Relaxed structures from a DFT study of the aqueous cleavage of the Si-H bond of SiH2(SiH3)-H (a cluster model of silicon) by F⁻; 3 further explicit waters

They can include metastable forms and fragments. Learned potentials proposed many of the starting structures.

The reactants' complex (1 F, 12 H, 3 O and 2 Si atoms, charge -1, singlet), relaxed in B3LYP-D4 in a continuum of water:
18
pbc="F F F"
Si 1.031 -1.653 0.711
Si -1.25 -1.625 0.161
H -2.014 -0.692 1.027
F 0.122 1.043 -0.219
O 0.426 0.621 -2.756
O 2.201 2.119 0.891
O -2.065 2.305 0.355
H 1.421 -3.024 1.154
H 1.89 -1.317 -0.451
H 1.338 -0.737 1.838
H -1.837 -2.982 0.367
H -1.475 -1.271 -1.263
H 0.302 0.768 -1.776
H -0.096 -0.171 -2.948
H 1.404 1.686 0.473
H 2.494 1.49 1.566
H -1.231 1.799 0.141
H -2.661 1.641 0.729

The products' complex (1 F, 12 H, 3 O and 2 Si atoms, charge -1, singlet), relaxed in B3LYP-D4 in a continuum of water:
18
pbc="F F F"
Si 1.697 0.386 -0.299
Si 0.388 -0.718 1.321
H 0.027 -2.557 -2.552
F 1.895 -1.62 1.741
O -1.108 0.252 0.845
O -1.952 -0.133 -1.702
O -0.775 2.929 1.026
H 2.783 1.172 0.36
H 0.979 1.336 -1.196
H 2.389 -0.594 -1.186
H 0.317 -0.227 2.729
H -0.287 -2.015 1.021
H -1.877 0.042 1.398
H -1.637 0.005 -0.769
H -1.436 -0.888 -2.02
H 0.049 -2.537 -1.791
H -0.905 1.947 0.945
H -0.548 3.219 0.131

An intermediate (1 F, 12 H, 3 O and 2 Si atoms, charge -1, singlet), relaxed in B3LYP-D4 in a continuum of water:
18
pbc="F F F"
Si 1.365 1.089 -0.827
Si 0.549 1.45 1.345
H 1.999 1.331 1.909
F -1.241 1.593 0.681
O -2.421 -0.222 -0.787
O 0.54 -2.421 1.357
O -0.652 -2.262 -1.138
H 2.353 2.158 -1.169
H 0.382 1.05 -1.948
H 2.125 -0.195 -0.882
H 0.043 0.293 2.151
H 0.349 2.836 1.86
H -2.656 0.212 -1.621
H -1.975 0.483 -0.245
H 0.405 -1.538 1.736
H 0.134 -2.362 0.459
H -0.014 -1.993 -1.816
H -1.285 -1.502 -1.064

A reactant or product on its own (6 H and 2 Si atoms, singlet), relaxed in B3LYP-D4 in a continuum of water:
8
pbc="F F F"
Si 0.959 0.636 -0.232
Si -0.959 -0.636 0.233
H 0.786 1.385 -1.506
H 1.211 1.614 0.86
H 2.148 -0.247 -0.36
H -1.225 -1.594 -0.873
H -0.777 -1.407 1.492
H -2.143 0.249 0.387
